Relaxed structures from a DFT study of Ir on Si's site in Si3N4 (P63/m)

They can include metastable forms and reference structures, such as a clean host or a free molecule. Learned potentials proposed many of the starting structures, and made any amorphous part.

A periodic cell (IrN96Si71, charge +1), relaxed in HSE06:
168
Lattice="0 -13.173 0 11.4082 -6.5865 0 -3.8027 6.5865 11.6245" pbc="T T T"
N 8.628 -15.376 0.722
Si 5.425 -14.685 0.719
Si 10.024 -14.361 0.732
N 5.219 -12.966 0.723
N 1.376 -11.208 0.73
N 8.963 -11.225 0.727
Si -0.217 -10.52 0.727
Si 7.383 -10.494 0.729
N 0.002 -8.801 0.727
N 4.831 -8.763 0.731
N 7.621 -8.785 0.721
Si 1.6 -8.157 0.74
Si 9.219 -8.122 0.737
Si 6.236 -7.745 0.729
N 1.473 -6.417 0.747
N 9.024 -6.398 0.726
N 5.132 -4.638 0.713
Si 3.578 -3.874 0.746
N 3.83 -2.18 0.719
Si 2.491 -14.276 0.755
N 1.035 -2.039 0.89
N 10.381 -17.595 2.181
Si 7.814 -15.865 2.17
N 6.235 -15.148 2.173
N 2.438 -13.351 2.209
N 10.013 -13.383 2.165
Si 5.183 -12.018 2.18
Si 9.817 -11.659 2.178
Si 2.218 -11.632 2.192
N 3.811 -10.972 2.178
N 6.583 -10.994 2.179
Si 4.025 -9.262 2.185
N 2.43 -8.582 2.192
N 10.008 -8.576 2.209
N 6.194 -6.796 2.18
Si 1.388 -5.432 2.19
Si 8.977 -5.444 2.179
Si 5.994 -5.076 2.175
N 0.006 -4.381 2.152
N 2.771 -4.389 2.182
N 7.589 -4.405 2.167
Si 0.184 -2.651 2.259
N 8.626 -15.353 3.61
Si 5.392 -14.691 3.621
Si 10.029 -14.33 3.622
N 5.215 -12.968 3.628
N 1.371 -11.199 3.64
N 8.981 -11.204 3.624
Si -0.217 -10.502 3.632
Si 7.391 -10.501 3.633
N -0.002 -8.785 3.629
N 4.819 -8.758 3.637
N 7.593 -8.785 3.641
Si 1.591 -8.114 3.637
Si 6.219 -7.74 3.637
N 1.411 -6.383 3.632
N 9.004 -6.384 3.638
N 5.167 -4.621 3.629
Si 3.588 -3.905 3.64
N 3.8 -2.193 3.627
Si 9.177 -8.108 3.653
N 1.016 -2.158 3.679
Si 2.428 -1.144 3.652
Si 5.18 -12.019 5.082
Si 2.208 -11.648 5.094
N 3.8 -10.976 5.087
N 6.585 -11.003 5.084
Si 4.012 -9.262 5.086
N 2.427 -8.558 5.088
N -1.404 -6.787 5.067
N 6.194 -6.791 5.088
Si 1.379 -5.432 5.087
Si 8.981 -5.432 5.086
Si -1.593 -5.063 5.08
Si 6.009 -5.067 5.082
N -0.001 -4.388 5.083
N 2.781 -4.412 5.087
N 7.601 -4.389 5.086
Si 0.204 -2.67 5.117
Si 7.81 -2.672 5.053
N -1.384 -1.973 5.097
N 6.222 -1.975 5.07
N 2.397 -0.198 5.101
N -1.025 2.175 5.085
N 8.622 -15.332 6.49
N 5.204 -12.971 6.532
N 1.364 -11.205 6.547
N 8.978 -11.2 6.531
Si -0.215 -10.493 6.531
Si 7.388 -10.502 6.537
N 0 -8.78 6.536
N 4.823 -8.769 6.538
N 7.601 -8.785 6.545
Si 1.593 -8.106 6.538
Si 9.192 -8.113 6.546
Si -1.374 -7.732 6.517
Si 6.223 -7.745 6.536
N 1.413 -6.381 6.538
N 9.014 -6.382 6.543
N 5.177 -4.618 6.54
Si 3.589 -3.913 6.538
N 3.791 -2.198 6.532
Si 5.376 -1.521 6.515
Si 2.418 -1.151 6.547
N 1.017 -2.168 6.556
Si 7.79 -2.651 7.911
Si 5.175 -12.031 7.99
N 3.787 -10.992 8.001
N 6.579 -11.009 7.988
Si 4.013 -9.279 7.983
N 2.434 -8.561 7.988
N -1.364 -6.765 7.96
N 6.207 -6.797 7.995
Si 1.381 -5.432 7.988
Si 6.014 -5.073 7.986
Si -1.585 -5.046 7.98
N 0.008 -4.385 7.995
N 2.78 -4.408 7.99
N 7.61 -4.38 8.019
Si 0.221 -2.675 8.003
N -1.374 -1.996 7.99
N 6.205 -1.99 7.96
N 2.392 -0.208 8.003
Si -2.416 1.156 7.985
Si 2.192 1.512 8
N -1.032 2.198 7.99
N -2.767 4.548 9.279
Si 7.388 -10.52 9.442
N 0.028 -8.766 9.447
N 4.824 -8.79 9.434
N 7.606 -8.8 9.446
Si 1.623 -8.099 9.442
Si 6.221 -7.774 9.429
Si -1.311 -7.69 9.414
N 1.417 -6.38 9.443
N -2.426 -4.622 9.441
N 5.161 -4.639 9.438
Si 3.58 -3.907 9.44
Si -2.204 -1.57 9.44
Si 5.417 -1.535 9.432
N -2.331 0.17 9.428
N 5.221 0.188 9.443
Si -0.225 2.712 9.426
N 1.029 -2.176 9.454
N 3.818 -2.199 9.451
Si 2.434 -1.158 9.452
N 1.329 1.949 9.462
Si 5.18 -12.038 10.897
N 3.793 -10.996 10.896
N 6.582 -11.013 10.897
Si 4.023 -9.283 10.89
N 2.449 -8.557 10.893
N -1.385 -6.787 10.897
N 6.164 -6.843 10.893
Si 1.383 -5.431 10.896
Si 5.899 -5.152 10.895
Si -1.589 -5.058 10.898
N 7.589 -4.615 10.898
N 0.005 -4.393 10.899
N 2.785 -4.41 10.897
Si 0.225 -2.681 10.905
N -1.371 -1.994 10.902
N 6.267 -2.005 10.897
N 2.4 -0.21 10.903
Si -2.354 1.024 10.9
Si 2.2 1.51 10.9
N -1.177 2.334 10.898
Ir -3.369 3.725 10.897

A periodic cell (IrN96Si71, net moment 1 μB), relaxed in HSE06:
168
Lattice="0 -13.173 0 11.4082 -6.5865 0 -3.8027 6.5865 11.6245" pbc="T T T"
N 8.626 -15.403 0.735
Si 5.425 -14.684 0.721
Si 10.012 -14.375 0.734
N 5.233 -12.962 0.726
N 1.384 -11.203 0.732
N 8.941 -11.249 0.73
Si -0.214 -10.524 0.727
Si 7.381 -10.492 0.731
N 0 -8.805 0.728
N 7.617 -8.786 0.731
N 4.828 -8.748 0.73
Si 1.6 -8.157 0.741
Si 9.235 -8.144 0.712
Si 6.243 -7.743 0.73
N 9.023 -6.408 0.724
N 5.121 -4.635 0.711
Si 3.561 -3.862 0.74
N 3.832 -2.171 0.717
Si 2.488 -14.253 0.751
N 1.485 -6.425 0.752
N 1.052 -1.964 0.876
N 0.015 -4.366 2.145
N 10.383 -17.6 2.181
Si 7.812 -15.875 2.18
N 6.237 -15.149 2.178
N 10.015 -13.382 2.163
N 2.484 -13.328 2.22
Si 5.185 -12.015 2.182
Si 2.229 -11.624 2.195
Si 9.825 -11.65 2.167
N 3.819 -10.96 2.179
N 6.579 -10.986 2.185
Si 4.03 -9.253 2.184
N 2.43 -8.586 2.194
N 10.014 -8.581 2.201
N 6.193 -6.794 2.181
Si 8.978 -5.454 2.174
Si 1.387 -5.427 2.182
Si 5.988 -5.075 2.173
N 2.773 -4.386 2.184
N 7.586 -4.414 2.172
Si 0.214 -2.621 2.212
N 8.628 -15.354 3.618
Si 5.397 -14.69 3.627
Si 10.029 -14.327 3.621
N 5.226 -12.965 3.632
N 1.375 -11.193 3.642
N 8.986 -11.202 3.62
Si -0.215 -10.501 3.63
Si 7.396 -10.499 3.632
N -0.001 -8.784 3.628
N 4.822 -8.75 3.638
N 7.598 -8.783 3.644
Si 1.591 -8.111 3.636
Si 9.188 -8.111 3.64
Si 6.226 -7.737 3.637
N 1.414 -6.379 3.63
N 9.007 -6.386 3.637
N 5.168 -4.619 3.631
Si 3.589 -3.9 3.638
N 3.806 -2.189 3.631
Si 2.435 -1.135 3.645
N 1.021 -2.144 3.668
Si 5.185 -12.019 5.086
Si 2.212 -11.646 5.095
N 3.805 -10.974 5.087
N 6.59 -11.001 5.085
Si 4.016 -9.259 5.084
N 2.43 -8.556 5.087
N -1.398 -6.783 5.064
N 6.197 -6.788 5.09
Si 1.384 -5.428 5.085
Si 8.983 -5.432 5.085
Si -1.588 -5.059 5.075
Si 6.013 -5.063 5.086
N 0.005 -4.383 5.08
N 2.786 -4.408 5.086
N 7.605 -4.386 5.088
Si 0.211 -2.662 5.101
Si 7.817 -2.667 5.07
N -1.381 -1.971 5.092
N 6.227 -1.975 5.076
N 2.405 -0.193 5.102
N -1.023 2.176 5.084
N 8.627 -15.319 6.502
N 5.209 -12.973 6.534
N 1.365 -11.202 6.547
N 8.983 -11.194 6.528
Si -0.215 -10.488 6.532
Si 7.392 -10.502 6.538
N 0.004 -8.776 6.532
N 4.825 -8.769 6.538
N 7.602 -8.784 6.545
Si 1.596 -8.103 6.538
Si 9.194 -8.111 6.541
Si -1.368 -7.723 6.522
Si 6.225 -7.742 6.54
N 1.423 -6.378 6.535
N 9.015 -6.379 6.543
N 5.181 -4.618 6.543
Si 3.593 -3.91 6.54
N 1.019 -2.16 6.547
N 3.796 -2.196 6.531
Si 5.386 -1.525 6.529
Si 2.424 -1.148 6.545
N -1.317 -6.742 7.948
Si 5.176 -12.041 7.996
N 3.784 -11 7.998
N 6.581 -11.014 7.988
Si 4.01 -9.289 7.979
N 2.436 -8.561 7.986
N 6.211 -6.796 7.999
Si 1.383 -5.428 7.987
Si 6.022 -5.064 7.997
Si -1.573 -5.038 7.976
N 0.017 -4.373 7.993
N 2.776 -4.399 7.985
N 7.619 -4.366 8.025
Si 0.226 -2.665 7.997
Si 7.82 -2.622 7.958
N -1.374 -1.999 7.983
N 6.211 -1.996 7.969
N 2.391 -0.206 8.002
Si -2.417 1.16 7.989
Si 2.185 1.512 8.004
N -1.031 2.201 7.988
N -2.75 4.622 9.293
Si 7.392 -10.524 9.443
N 0.03 -8.758 9.449
N 4.823 -8.816 9.426
N 7.605 -8.804 9.443
Si 1.623 -8.098 9.444
Si 6.209 -7.788 9.429
Si -1.314 -7.666 9.417
N 1.431 -6.375 9.442
N 5.138 -4.663 9.435
N -2.419 -4.616 9.438
Si 3.579 -3.906 9.439
N 3.814 -2.199 9.443
Si -2.204 -1.571 9.435
N -2.319 0.161 9.421
N 5.221 0.178 9.446
Si -0.242 2.724 9.432
N 1.026 -2.161 9.45
Si 5.433 -1.558 9.457
Si 2.441 -1.156 9.45
N 1.318 1.952 9.465
N 3.791 -11.003 10.897
N 6.584 -11.019 10.897
Si 4.023 -9.291 10.893
N 2.456 -8.554 10.895
N 6.09 -6.893 10.894
N -1.332 -6.754 10.896
Si 1.384 -5.428 10.897
Si 5.876 -5.19 10.895
Si -1.576 -5.047 10.897
N 7.522 -4.722 10.899
N 0.015 -4.377 10.899
N 2.779 -4.401 10.897
Si 0.228 -2.669 10.902
N 6.244 -2.066 10.897
N -1.376 -1.999 10.9
N 2.401 -0.209 10.902
Si -2.404 1.016 10.899
Si 5.181 1.124 10.897
Si 2.193 1.51 10.9
N -1.212 2.334 10.898
Ir -3.338 3.636 10.897

A periodic cell (IrN96Si71, charge -1, net moment 2 μB), relaxed in HSE06:
168
Lattice="0 -13.173 0 11.4082 -6.5865 0 -3.8027 6.5865 11.6245" pbc="T T T"
N 8.628 -15.413 0.728
Si 5.425 -14.684 0.715
Si 10.01 -14.375 0.726
N 5.242 -12.959 0.723
N 8.936 -11.252 0.728
N 1.385 -11.207 0.733
Si -0.211 -10.525 0.726
Si 7.387 -10.492 0.729
N 0.001 -8.806 0.727
N 7.621 -8.785 0.732
N 4.828 -8.745 0.73
Si 1.601 -8.15 0.739
Si 9.249 -8.146 0.71
Si 6.249 -7.745 0.73
N 1.5 -6.426 0.749
N 9.019 -6.407 0.728
N 5.121 -4.633 0.711
Si 3.552 -3.857 0.734
N 3.841 -2.169 0.715
Si 2.475 -14.268 0.764
N 1.098 -1.995 0.987
N 10.384 -17.603 2.18
Si 7.81 -15.878 2.17
N 6.238 -15.149 2.172
N 10.01 -13.389 2.157
N 2.511 -13.317 2.23
Si 5.185 -12.014 2.179
Si 9.828 -11.653 2.158
Si 2.235 -11.625 2.196
N 3.823 -10.954 2.178
N 6.576 -10.982 2.184
Si 4.03 -9.249 2.183
N 2.428 -8.589 2.195
N 10.014 -8.591 2.207
N 6.192 -6.795 2.182
Si 8.976 -5.456 2.174
Si 1.387 -5.433 2.179
Si 5.984 -5.076 2.171
N 0.013 -4.385 2.183
N 2.778 -4.397 2.184
N 7.584 -4.416 2.169
Si 0.221 -2.643 2.233
N 8.626 -15.359 3.602
Si 5.39 -14.692 3.619
Si 10.026 -14.33 3.614
N 5.231 -12.966 3.629
N 1.376 -11.192 3.642
N 8.982 -11.21 3.618
Si -0.215 -10.504 3.63
Si 7.397 -10.502 3.629
N -0.003 -8.787 3.626
N 7.597 -8.785 3.647
N 4.821 -8.747 3.639
Si 1.59 -8.114 3.636
Si 9.191 -8.117 3.639
Si 6.228 -7.738 3.638
N 1.419 -6.385 3.633
N 9.007 -6.39 3.637
N 5.166 -4.621 3.631
Si 3.585 -3.902 3.635
N 3.8 -2.191 3.627
Si 2.423 -1.14 3.643
N 1.014 -2.15 3.704
Si 7.812 -2.671 5.049
Si 5.186 -12.022 5.082
Si 2.212 -11.649 5.094
N 3.806 -10.976 5.083
N 6.589 -11.001 5.083
Si 4.014 -9.261 5.082
N 2.427 -8.561 5.088
N -1.399 -6.787 5.056
N 6.196 -6.79 5.091
Si 1.384 -5.431 5.084
Si 8.981 -5.436 5.086
Si -1.589 -5.065 5.071
Si 6.011 -5.064 5.086
N 0.003 -4.388 5.098
N 2.785 -4.41 5.085
N 7.603 -4.391 5.073
Si 0.206 -2.666 5.12
N -1.388 -1.979 5.099
N 6.219 -1.981 5.065
N 2.405 -0.195 5.104
N -1.021 2.169 5.083
N 8.621 -15.326 6.464
N 5.21 -12.976 6.529
N 1.366 -11.203 6.545
N 8.981 -11.196 6.525
Si -0.218 -10.491 6.533
Si 7.392 -10.504 6.537
N 0.001 -8.779 6.528
N 4.824 -8.772 6.534
N 7.599 -8.786 6.547
Si 1.592 -8.105 6.538
Si 9.191 -8.113 6.545
Si -1.378 -7.728 6.52
Si 6.223 -7.743 6.541
N 1.43 -6.379 6.535
N 9.018 -6.385 6.542
N 5.178 -4.624 6.542
Si 3.593 -3.913 6.539
N 3.794 -2.197 6.526
Si 5.387 -1.531 6.525
Si 2.423 -1.149 6.546
N 1.015 -2.156 6.562
N -1.287 -6.731 7.932
Si 7.825 -2.64 7.935
Si 5.175 -12.042 7.992
N 3.783 -11.002 7.989
N 6.581 -11.015 7.986
Si 4.009 -9.292 7.975
N 2.438 -8.561 7.984
N 6.203 -6.802 7.998
Si 1.382 -5.428 7.986
Si 6.024 -5.065 8.003
Si -1.567 -5.039 7.972
N 0.02 -4.367 7.999
N 2.774 -4.397 7.984
N 7.618 -4.383 7.989
Si 0.224 -2.661 8.008
N -1.378 -2.002 7.987
N 6.209 -2.005 7.958
N 2.391 -0.206 8.003
Si -2.417 1.155 7.994
Si 2.183 1.512 8.004
N -1.025 2.19 7.985
N -2.708 4.604 9.179
Si 7.395 -10.525 9.441
N 0.039 -8.755 9.444
N 4.825 -8.826 9.42
N 7.605 -8.805 9.443
Si 1.624 -8.097 9.442
Si 6.206 -7.788 9.431
Si -1.325 -7.678 9.4
N 1.439 -6.373 9.441
N 5.135 -4.664 9.435
N -2.418 -4.622 9.435
Si 3.585 -3.906 9.439
N 3.817 -2.198 9.439
Si -2.204 -1.562 9.44
N -2.307 0.162 9.425
N 5.217 0.18 9.438
Si -0.249 2.729 9.435
N 1.025 -2.157 9.458
Si 5.444 -1.56 9.455
Si 2.445 -1.158 9.452
N 1.32 1.954 9.463
N 3.791 -11.006 10.892
N 6.587 -11.023 10.896
Si 4.025 -9.295 10.887
N 2.463 -8.551 10.891
N 6.072 -6.9 10.89
N -1.344 -6.767 10.895
Si 1.388 -5.426 10.895
Si 5.913 -5.178 10.894
Si -1.578 -5.062 10.896
N 7.513 -4.732 10.906
N 0.013 -4.382 10.9
N 2.775 -4.392 10.896
Si 0.226 -2.672 10.905
N -1.377 -2.007 10.902
N 6.256 -2.023 10.894
N 2.403 -0.208 10.903
Si -2.436 1.044 10.9
Si 5.182 1.119 10.895
Si 2.191 1.511 10.899
N -1.202 2.336 10.896
Ir -3.31 3.705 10.889

A periodic cell (IrN96Si71, charge -2, net moment 1 μB), relaxed in HSE06:
168
Lattice="0 -13.173 0 11.4082 -6.5865 0 -3.8027 6.5865 11.6245" pbc="T T T"
Ir 2.41 -14.307 0.312
N 8.637 -15.364 0.722
Si 5.419 -14.694 0.73
Si 10.017 -14.322 0.723
N 5.231 -12.958 0.723
N 8.982 -11.197 0.729
N 1.409 -11.11 0.736
Si -0.193 -10.482 0.731
Si 7.398 -10.492 0.731
N -0.005 -8.761 0.723
N 7.628 -8.778 0.734
N 4.834 -8.671 0.744
Si 1.587 -8.09 0.733
Si 9.231 -8.118 0.728
Si 6.27 -7.717 0.741
N 1.391 -6.372 0.727
N 9.046 -6.384 0.726
N 5.197 -4.691 0.731
Si 3.615 -3.954 0.718
N 3.925 -2.307 0.743
N 0.931 -2.343 0.761
N 10.405 -17.579 2.183
Si 7.829 -15.849 2.177
N 6.267 -15.123 2.187
N 9.967 -13.381 2.173
Si 5.156 -12.009 2.179
Si 9.806 -11.657 2.188
Si 2.233 -11.634 2.213
N 6.582 -10.986 2.18
N 3.825 -10.916 2.171
Si 4.025 -9.219 2.18
N 10.021 -8.569 2.205
N 2.437 -8.517 2.182
N 6.251 -6.788 2.204
Si 1.374 -5.43 2.188
Si 9.007 -5.432 2.179
Si 6.032 -5.072 2.187
N -0.02 -4.42 2.236
N 2.796 -4.447 2.18
N 7.623 -4.392 2.177
Si 0.204 -2.696 2.222
N 2.452 -13.245 2.383
N 8.635 -15.36 3.628
Si 5.387 -14.686 3.622
Si 10.019 -14.319 3.628
N 5.249 -12.955 3.637
N 8.968 -11.206 3.64
Si -0.203 -10.474 3.642
Si 7.388 -10.498 3.635
N -0.008 -8.759 3.621
N 4.824 -8.732 3.641
Si 1.59 -8.102 3.638
Si 9.198 -8.107 3.645
Si 6.238 -7.736 3.648
N 1.401 -6.381 3.644
N 9.025 -6.379 3.635
N 5.179 -4.616 3.628
Si 3.588 -3.895 3.621
Si 2.418 -1.114 3.634
N 1.391 -11.096 3.666
N 7.607 -8.783 3.656
N 1.026 -2.192 3.664
N 3.803 -2.189 3.654
Si 5.187 -12.013 5.083
Si 2.208 -11.657 5.083
N 3.807 -10.975 5.087
N 6.584 -10.983 5.093
Si 4.013 -9.26 5.083
N 2.437 -8.539 5.09
N -1.423 -6.791 5.074
N 6.203 -6.785 5.097
Si 1.377 -5.429 5.091
Si 8.989 -5.425 5.084
Si -1.597 -5.068 5.094
Si 6.009 -5.06 5.082
N -0.006 -4.392 5.11
N 2.783 -4.413 5.081
N 7.601 -4.393 5.07
Si 0.219 -2.675 5.103
Si 7.81 -2.677 5.07
N -1.372 -1.969 5.098
N 6.227 -1.97 5.078
N 2.371 -0.204 5.143
N -1.018 2.18 5.088
N 8.62 -15.369 6.51
N 5.223 -12.964 6.537
N 8.98 -11.204 6.543
Si -0.205 -10.491 6.542
Si 7.405 -10.495 6.542
N -0.001 -8.778 6.51
N 4.831 -8.764 6.533
Si 1.589 -8.102 6.54
Si 9.204 -8.1 6.545
Si -1.395 -7.741 6.535
Si 6.227 -7.739 6.543
N 1.411 -6.376 6.544
N 9.014 -6.377 6.534
N 5.168 -4.611 6.532
Si 3.582 -3.904 6.533
N 3.795 -2.192 6.544
Si 5.385 -1.519 6.526
N 1.383 -11.189 6.55
N 7.611 -8.775 6.552
N 1.018 -2.186 6.565
Si 2.413 -1.151 6.559
Si 5.19 -12.016 7.99
N 3.81 -10.974 7.991
N 6.581 -10.982 7.99
Si 4.02 -9.259 7.984
N 2.45 -8.538 7.983
N -1.45 -6.826 7.966
N 6.174 -6.784 7.988
Si 1.375 -5.429 8
Si -1.602 -5.106 8.014
Si 6.007 -5.06 7.983
N -0.008 -4.396 8.016
N 2.777 -4.399 7.989
N 7.596 -4.402 7.956
Si 0.206 -2.68 8.01
Si 7.802 -2.682 7.957
N 6.216 -1.978 7.971
N -1.366 -1.947 7.996
N 2.417 -0.196 8.004
Si -2.42 1.161 7.987
Si 2.218 1.525 7.994
N -1.009 2.166 7.991
Si 7.381 -10.446 9.434
N 0.043 -8.796 9.365
N 4.833 -8.771 9.435
Si 1.603 -8.097 9.441
Si 6.205 -7.718 9.445
N 5.17 -4.617 9.437
N -2.418 -4.433 9.399
Si 3.59 -3.907 9.443
N 3.815 -2.194 9.441
N 1.027 -2.124 9.442
Si -2.216 -1.513 9.442
Si 5.411 -1.525 9.441
Si 2.45 -1.142 9.447
N -2.399 0.207 9.433
N 5.233 0.206 9.442
Si -0.193 2.681 9.446
N -2.819 4.372 9.393
N 7.586 -8.736 9.452
Si -1.395 -7.789 9.534
N 1.443 -6.365 9.451
N 1.392 1.959 9.453
N -1.314 -6.438 10.545
Si 5.208 -12.017 10.897
N 3.823 -10.979 10.895
N 6.601 -10.983 10.896
Si 4.025 -9.262 10.891
N 2.466 -8.531 10.888
N 6.155 -6.788 10.9
Si 1.37 -5.407 10.902
Si 6.006 -5.064 10.894
Si -1.56 -4.838 10.866
N 2.793 -4.396 10.9
N 7.593 -4.429 10.852
N 0.063 -4.271 10.921
Si 7.843 -2.708 10.888
Si 0.248 -2.582 10.912
N 6.241 -1.982 10.887
N -1.369 -1.936 10.902
N 2.45 -0.205 10.899
Si -2.423 1.153 10.889
Si 2.234 1.512 10.9
N -1 2.135 10.885

A periodic cell (IrN96Si71, charge -3), relaxed in HSE06:
168
Lattice="0 -13.173 0 11.4082 -6.5865 0 -3.8027 6.5865 11.6245" pbc="T T T"
Ir 2.237 -14.155 0.3
N 3.824 -2.188 0.611
N 8.629 -15.363 0.72
Si 5.369 -14.666 0.696
Si 10.02 -14.34 0.726
N 5.292 -12.944 0.735
N 1.398 -11.222 0.703
N 8.954 -11.217 0.724
Si -0.182 -10.514 0.72
Si 7.347 -10.514 0.686
N 0.002 -8.787 0.723
N 7.617 -8.784 0.727
Si 1.579 -8.076 0.728
Si 9.221 -8.133 0.724
Si 6.282 -7.698 0.743
N 1.374 -6.362 0.726
N 9.032 -6.391 0.727
N 5.164 -4.616 0.726
Si 3.561 -3.855 0.696
N 4.823 -8.599 0.762
N 0.914 -2.404 0.786
N 10.406 -17.59 2.177
Si 7.802 -15.839 2.165
N 6.219 -15.149 2.162
N 9.961 -13.397 2.179
Si 5.179 -12.007 2.158
Si 2.243 -11.655 2.204
Si 9.779 -11.673 2.185
N 6.576 -10.959 2.184
N 3.826 -10.922 2.17
Si 4.023 -9.22 2.168
N 10.006 -8.576 2.21
N 2.423 -8.534 2.171
N 6.257 -6.76 2.202
Si 1.366 -5.419 2.18
Si 8.994 -5.431 2.175
Si 6.012 -5.044 2.174
N 2.781 -4.418 2.168
N 7.614 -4.384 2.17
Si 0.183 -2.725 2.223
N -0.048 -4.444 2.259
N 2.427 -13.274 2.363
N 8.614 -15.353 3.622
Si 5.377 -14.683 3.607
Si 10.009 -14.325 3.642
N 5.253 -12.953 3.63
Si -0.203 -10.482 3.634
Si 7.386 -10.49 3.632
N -0.014 -8.764 3.624
N 4.818 -8.725 3.632
Si 1.586 -8.106 3.628
Si 9.192 -8.106 3.645
Si 6.232 -7.725 3.639
N 1.414 -6.382 3.631
N 9.022 -6.377 3.633
N 5.17 -4.615 3.629
Si 3.58 -3.894 3.611
N 3.795 -2.19 3.636
Si 2.4 -1.134 3.623
N 8.957 -11.219 3.65
N 1.392 -11.108 3.652
N 7.6 -8.773 3.66
N 1.011 -2.204 3.666
Si 5.194 -12.014 5.077
Si 2.209 -11.661 5.075
N 3.809 -10.979 5.081
N 6.59 -10.981 5.098
Si 4.013 -9.263 5.073
N 2.432 -8.553 5.075
N -1.427 -6.801 5.1
N 6.201 -6.785 5.095
Si 1.383 -5.431 5.079
Si 8.987 -5.428 5.081
Si -1.598 -5.077 5.105
Si 6.006 -5.061 5.08
N -0.006 -4.399 5.118
N 2.781 -4.403 5.072
N 7.6 -4.395 5.065
Si 0.214 -2.682 5.108
Si 7.804 -2.677 5.069
N -1.378 -1.976 5.099
N 6.221 -1.973 5.066
N 2.366 -0.209 5.127
N -1.018 2.176 5.081
N 8.614 -15.374 6.511
N 5.235 -12.963 6.532
N 1.382 -11.194 6.539
Si -0.206 -10.494 6.537
N -0.004 -8.78 6.514
N 4.836 -8.771 6.521
Si 1.59 -8.113 6.529
Si 9.204 -8.11 6.549
Si 6.23 -7.745 6.538
N 1.432 -6.384 6.519
N 9.016 -6.385 6.529
N 5.163 -4.618 6.528
Si 3.587 -3.888 6.522
N 3.802 -2.179 6.523
Si 5.393 -1.517 6.522
N 8.994 -11.212 6.566
Si 7.414 -10.505 6.55
N 7.612 -8.783 6.553
Si -1.403 -7.748 6.582
N 1.013 -2.181 6.566
Si 2.414 -1.149 6.552
N 7.582 -4.414 7.941
Si 5.198 -12.025 7.99
N 3.821 -10.984 7.984
N 6.598 -10.999 8
Si 4.028 -9.272 7.973
N 2.451 -8.591 7.952
N -1.459 -6.84 8.026
N 6.18 -6.799 7.989
Si 1.429 -5.437 7.978
Si -1.575 -5.132 8.036
Si 5.993 -5.07 7.988
N 0.018 -4.413 8.035
N 2.776 -4.35 7.962
Si 0.218 -2.688 8.022
Si 7.809 -2.694 7.969
N -1.372 -1.974 8.001
N 6.219 -1.981 7.969
N 2.435 -0.188 7.992
Si -2.429 1.162 7.979
Si 2.221 1.529 7.988
N -1.012 2.159 7.978
N 0.06 -8.797 9.374
N 4.835 -8.781 9.428
N 7.604 -8.775 9.449
Si 1.63 -8.102 9.413
Si 6.219 -7.744 9.444
N 1.647 -6.384 9.365
N 5.148 -4.632 9.435
N 3.809 -2.196 9.44
N 1.018 -2.063 9.434
Si -2.216 -1.502 9.441
Si 5.406 -1.537 9.44
Si 2.463 -1.124 9.445
N -2.413 0.211 9.422
N 5.226 0.199 9.44
N 1.381 1.955 9.44
Si -0.203 2.693 9.435
N -2.785 4.334 9.383
Si 7.408 -10.494 9.452
N -2.419 -4.582 9.459
Si 3.549 -3.924 9.466
Si -1.335 -7.755 9.665
N -0.571 -6.342 10.551
Si 1.127 -5.52 10.841
N 7.573 -4.428 10.844
Si 5.19 -12.026 10.896
N 3.814 -10.977 10.894
N 6.59 -10.998 10.898
Si 4.015 -9.258 10.887
N 2.458 -8.549 10.88
N 6.172 -6.807 10.898
Si 5.992 -5.074 10.891
Si -1.445 -4.918 10.874
N 2.718 -4.407 10.885
Si 0.252 -2.489 10.92
N 6.243 -1.975 10.884
N -1.374 -1.877 10.901
N 2.45 -0.179 10.903
Si -2.442 1.164 10.881
Si 2.212 1.54 10.902
N -1.02 2.149 10.871
Si -3.546 3.895 10.89
N 0.066 -4.135 10.962
